Relaxed structures: P63/mmc Mg(0001) on Fd-3m LaRu2(111)

3 cells of Mg(0001) on 1 of LaRu2(111), with [01-10] along [10-1]; the film is strained by −0.5% and −0.5% in the plane and +0.4% along its normal. The learned potential PET-MAD placed the film on the substrate, for up to three pairs of terminations. DFT then relaxed up to 6 Å on each side of the interface, with the rest of the substrate held and the rest of the film rigid, and the same atoms of each slab alone.

The interface (La6Mg15Ru12), relaxed in r2SCAN+rVV10:
33
Lattice="5.4147 0 0 -2.7073 4.6892 0 0 0 38.4" pbc="T T F"
La 2.704 4.685 6.64
Ru 1.372 2.322 8.148
Ru 2.702 0.001 8.152
Ru 4.055 2.333 8.152
La 2.695 4.685 9.894
Ru -0.011 3.122 10.335
La 2.7 1.561 10.973
Ru 0 1.563 12.61
Ru -1.354 3.908 12.61
Ru 1.354 3.908 12.61
La 2.707 1.572 14.318
Ru -0.003 0.015 14.709
La -0.016 3.143 15.367
Ru 1.278 0.725 17.114
Ru 4.159 0.714 17.107
Ru 2.697 3.222 17.125
La 0.006 3.097 18.668
Ru 2.755 1.531 18.986
Mg 1.951 3.1 21.346
Mg 1.791 0.11 21.361
Mg 4.456 1.462 21.377
Mg 0.035 3.137 23.93
Mg 0.028 0.011 23.996
Mg 2.739 1.576 24.056
Mg 1.827 0.008 26.579
Mg -0.88 1.571 26.579
Mg 1.827 3.134 26.579
Mg 0.022 0.005 29.181
Mg 2.73 1.568 29.181
Mg 0.022 3.131 29.181
Mg 1.827 0.008 31.804
Mg -0.88 1.571 31.804
Mg 1.828 3.134 31.804

The strained slab of P63/mmc Mg(0001) alone (Mg15), relaxed in r2SCAN+rVV10:
15
Lattice="5.4147 0 0 -2.7073 4.6892 0 0 0 24" pbc="T T F"
Mg 1.833 0.004 6.779
Mg -0.876 1.566 6.776
Mg 1.832 3.131 6.78
Mg 2.732 1.561 9.401
Mg 0.023 3.123 9.402
Mg -2.683 4.687 9.401
Mg -0.878 1.562 11.998
Mg 1.829 3.125 11.998
Mg -0.878 4.688 11.998
Mg 2.732 1.558 14.601
Mg 0.024 3.121 14.601
Mg -2.683 4.684 14.601
Mg -0.878 1.562 17.224
Mg 1.829 3.125 17.224
Mg -0.878 4.688 17.224

The interface (La6Mg15Ru12), relaxed in r2SCAN+rVV10:
33
Lattice="5.4147 0 0 -2.7073 4.6892 0 0 0 38.4" pbc="T T F"
La 2.712 1.558 6.623
Ru 0.021 3.115 6.65
Ru -0.003 1.444 8.397
Ru -1.438 3.952 8.404
Ru 1.453 3.965 8.404
La 2.705 1.56 10.08
Ru 2.707 4.682 10.776
La -0.001 3.12 11.169
Ru 1.354 0.781 12.893
Ru 4.061 0.781 12.893
Ru 2.707 3.126 12.893
La 0.001 3.136 14.448
Ru 2.714 1.575 15.281
La 0.001 0.017 15.539
Ru -1.319 2.399 17.347
Ru 1.295 2.407 17.341
Ru -0.005 4.677 17.35
La -0.006 0.038 18.596
Mg 2.697 1.601 19.774
Mg -0.012 3.161 19.956
Mg 0.043 0.208 21.73
Mg -1.429 2.539 23.635
Mg 1.301 1.012 24.236
Mg 1.24 4.101 24.162
Mg 3.081 0.998 26.725
Mg 0.374 2.561 26.725
Mg -2.334 4.124 26.725
Mg 1.277 0.995 29.328
Mg -1.431 2.558 29.328
Mg 1.277 4.121 29.328
Mg 3.082 0.998 31.951
Mg 0.374 2.561 31.951
Mg -2.333 4.125 31.951
